Relaxed surfaces of TiFe3Si2 (P-3m1)

Miller indices refer to the conventional cell with roughly a = 3.9 Å, c = 4.8 Å. A slab's termination, or an adsorbate's site, needn't be the most stable one. Unless it was free, the lattice is the bulk crystal's, which may come from another functional.

A (10-12) slab (18 Fe, 12 Si and 6 Ti atoms), relaxed in r2SCAN:
36
Lattice="3.9389 0 0 0 8.3762 0 0 0 24.677" pbc="T T F"
Ti 0 2.885 7.283
Si 0 5.619 7.341
Si 0 0.036 7.395
Fe 1.969 1.365 7.435
Fe 1.969 6.959 7.442
Fe 1.969 4.383 7.541
Ti 1.969 0.045 9.345
Si 1.969 2.835 9.285
Fe 0 1.499 9.383
Fe 0 4.206 9.38
Si 1.969 5.655 9.442
Fe 0 6.987 9.356
Si 0 0.051 11.319
Fe 1.969 1.454 11.341
Fe 1.969 4.209 11.308
Si 0 2.857 11.357
Ti 0 5.636 11.363
Fe 1.969 7.071 11.401
Fe 0 1.428 13.276
Ti 1.969 2.863 13.314
Si 1.969 5.642 13.32
Fe 0 7.045 13.336
Si 1.969 0.072 13.358
Fe 0 4.29 13.369
Si 0 2.843 15.235
Ti 0 0.077 15.332
Fe 1.969 1.512 15.321
Fe 1.969 4.292 15.297
Fe 1.969 6.999 15.294
Si 0 5.664 15.392
Fe 0 4.116 17.136
Fe 0 1.539 17.235
Fe 0 7.134 17.242
Si 1.969 0.087 17.282
Si 1.969 2.88 17.336
Ti 1.969 5.613 17.394

A (0001) slab (18 Fe, 12 Si and 6 Ti atoms), relaxed in r2SCAN:
36
Lattice="3.9389 0 0 0 6.8224 0 0 0 29.2784" pbc="T T F"
Fe 0 0.033 7.57
Si 1.969 1.146 8.197
Si 0 4.594 8.275
Fe 0 2.258 8.932
Fe 1.969 5.701 8.961
Ti 1.969 3.408 9.649
Ti 0 0.006 9.818
Fe 1.969 1.145 10.678
Fe 0 4.545 10.667
Si 0 2.294 11.359
Si 1.969 5.67 11.38
Fe 0 0.002 12.231
Fe 1.969 3.411 12.186
Si 1.969 1.139 13.048
Si 0 4.547 13.042
Fe 0 2.275 13.777
Fe 1.969 5.685 13.783
Ti 1.969 3.412 14.627
Ti 0 0 14.651
Fe 1.969 1.136 15.501
Fe 0 4.549 15.495
Si 0 2.272 16.23
Si 1.969 5.687 16.236
Fe 1.969 3.409 17.047
Fe 0 0 17.092
Si 1.969 1.117 17.919
Si 0 4.563 17.899
Fe 0 2.266 18.601
Fe 1.969 5.689 18.612
Ti 1.969 3.405 19.46
Ti 0 0.003 19.629
Fe 1.969 1.154 20.346
Fe 0 4.532 20.317
Si 1.969 5.64 21.004
Si 0 2.265 21.081
Fe 1.969 3.378 21.709

A (11-20) slab (18 Fe, 12 Si and 6 Ti atoms), relaxed in r2SCAN:
36
Lattice="4.8595 0 0 0 6.8224 0 0 0 24.5473" pbc="T T F"
Ti 0 0 7.248
Si 3.276 2.219 7.339
Si 1.584 4.604 7.339
Fe 0.864 2.322 7.38
Fe 3.995 4.501 7.38
Fe 2.43 0 7.494
Fe 4.016 1.125 9.317
Si 1.578 1.156 9.31
Ti 0 3.411 9.29
Fe 0.844 5.697 9.317
Si 3.282 5.667 9.31
Fe 2.43 3.411 9.36
Ti 0 0 11.287
Fe 2.43 0 11.284
Fe 0.867 2.271 11.293
Si 3.27 2.275 11.29
Si 1.589 4.547 11.29
Fe 3.993 4.551 11.293
Si 1.589 1.136 13.257
Fe 3.993 1.14 13.254
Ti 0 3.411 13.26
Fe 2.43 3.411 13.264
Fe 0.867 5.682 13.254
Si 3.27 5.686 13.257
Fe 2.43 0 15.188
Fe 0.844 2.286 15.23
Si 3.282 2.255 15.238
Fe 4.016 4.536 15.23
Si 1.578 4.567 15.238
Ti 0 0 15.257
Fe 2.43 3.411 17.054
Fe 3.995 1.09 17.168
Si 1.584 1.193 17.208
Si 3.276 5.63 17.208
Fe 0.864 5.733 17.168
Ti 0 3.411 17.299

A (10-13) slab (42 Fe, 28 Si and 14 Ti atoms), relaxed in r2SCAN:
84
Lattice="7.8779 0 0 1.9695 11.3288 0 0 0 24.9427" pbc="T T F"
Fe 7.878 1.188 7.522
Si 1.952 2.51 7.676
Si 5.926 2.51 7.677
Fe 3.939 3.805 7.906
Fe 7.878 3.8 7.917
Ti 1.965 5.29 7.997
Ti 5.913 5.29 8
Fe 3.939 6.693 8.518
Fe 7.878 6.693 8.515
Si 1.972 7.939 8.529
Si 5.906 7.945 8.53
Fe 3.939 9.26 8.843
Fe 7.877 9.252 8.853
Si 1.966 10.67 9.037
Si 5.912 10.666 9.087
Fe 1.962 0.679 9.255
Fe 5.916 0.682 9.259
Ti 3.939 2.041 9.415
Ti 7.878 2.111 9.564
Fe 1.976 3.541 9.838
Fe 5.902 3.541 9.839
Si 3.939 4.846 9.972
Si 7.877 4.868 9.983
Fe 1.972 6.197 10.289
Fe 5.906 6.199 10.291
Si 3.94 7.609 10.598
Si 7.877 7.609 10.596
Fe 1.969 8.931 10.732
Fe 5.909 8.933 10.74
Ti 3.933 10.339 10.978
Ti 7.884 10.344 10.991
Fe 3.941 0.404 11.298
Fe 7.876 0.406 11.315
Si 1.987 1.748 11.447
Si 5.892 1.75 11.456
Fe 3.94 3.122 11.709
Fe 7.876 3.136 11.753
Si 1.972 4.501 12.007
Si 5.906 4.498 12.009
Fe 3.938 5.846 12.182
Fe 7.878 5.848 12.186
Ti 1.969 7.25 12.471
Ti 5.908 7.25 12.471
Fe 3.938 8.653 12.757
Fe 7.878 8.655 12.761
Si 1.967 10 12.936
Si 5.911 10.003 12.934
Fe 1.971 0.036 13.19
Fe 5.907 0.05 13.233
Si 3.955 1.422 13.487
Si 7.861 1.424 13.495
Fe 1.971 2.766 13.627
Fe 5.906 2.768 13.645
Ti 3.933 4.157 13.952
Ti 7.883 4.162 13.964
Fe 1.97 5.57 14.21
Fe 5.908 5.568 14.203
Si 3.94 6.892 14.347
Si 7.877 6.892 14.345
Fe 1.967 8.304 14.653
Fe 5.91 8.302 14.652
Si 3.939 9.633 14.96
Si 7.877 9.654 14.971
Fe 1.963 10.96 15.105
Fe 5.915 10.96 15.104
Ti 1.97 1.061 15.378
Ti 5.908 1.131 15.528
Fe 3.931 2.49 15.684
Fe 7.885 2.493 15.688
Si 1.973 3.831 15.905
Si 5.905 3.835 15.856
Fe 3.94 5.249 16.09
Fe 7.877 5.241 16.1
Si 1.967 6.562 16.413
Si 5.911 6.556 16.413
Fe 3.938 7.808 16.427
Fe 7.878 7.808 16.425
Ti 1.973 9.211 16.945
Ti 5.904 9.211 16.942
Fe 3.939 10.7 17.026
Fe 7.878 10.696 17.036
Si 3.921 0.662 17.266
Si 7.896 0.662 17.267
Fe 1.969 1.984 17.421
